Crystal record: VWMn4 (P-3m1)

VWMn4 was modelled from NbWMn4 (P-3m1; itself a constructed crystal) by replacing Nb by V.

The geometry is from r2SCAN (500 eV cutoff) under symmetry constraints. Values from the hybrid HSE06 and PBEsol follow a separate relaxation.

Computing times, on virtual CPUs of a shared AMD EPYC server
Method | k-points | One run
r2SCAN | 8×8×4 | 53 s on 1 CPU
PBEsol | 8×8×4 | 26 s on 1 CPU
r2SCAN (second run) | 8×8×4 | 35 s on 1 CPU
HSE06 | 8×8×4 | 62 s on 8 CPUs
One run is the wall time to compute the 12-atom cell from scratch, at fixed geometry with those k-points, plus any analysis of its bands, orbitals and charges, which differs between methods.

The properties listed below are for a state with no moment on Mn. The formation energy's elemental references include antiferromagnetic fcc Mn. HSE06 tends to make a metal's bands too wide and its moments too large, so a GGA is often nearer to measurement. The density of states is a broadened average over interpolated bands, and can be 20% or more from the value at the Fermi level itself. A review of the runs doubts the formation energy from r2SCAN and r2SCAN (second run), as a missing or small moment may come from starting with too little spin, or none.

Formation energy (eV/atom): r2SCAN gives 0.190, PBEsol gives −0.147
Volume per atom (Å³): r2SCAN gives 11.84, HSE06 gives 11.62, PBEsol gives 11.71
Bulk modulus (GPa): r2SCAN gives 297, PBEsol gives 299
Density of states within 0.4 eV of E_F (states/eV per atom): r2SCAN gives 1.31, HSE06 gives 0.78, PBEsol gives 1.37
Shear modulus (GPa): r2SCAN gives 95, PBEsol gives 106

It has no band gap in r2SCAN, and the states at the Fermi level are mainly Mn d and V d. It has none in HSE06 either. The machine-learned potential MACE-MPA-0 disagrees on the bulk modulus, giving 218 GPa.

At 0 K, PBEsol finds no imaginary vibration at the zone centre. In r2SCAN it is unstable against its elements.

The crystal is trigonal (P-3m1). Its primitive cell in extended XYZ format, in Å:
12
Lattice="4.652 0 0 -2.326 4.0288 0 0 0 7.5821" pbc="T T T"
Mn 0 0 0
Mn 0 0 3.791
Mn -1.116 3.33 5.71
Mn 3.442 0.699 1.872
Mn 0 1.397 5.71
Mn 2.326 2.632 1.872
Mn 1.116 3.33 5.71
Mn 1.21 0.699 1.872
V 0 2.686 0.45
V 2.326 1.343 7.132
W 0 2.686 3.278
W 2.326 1.343 4.304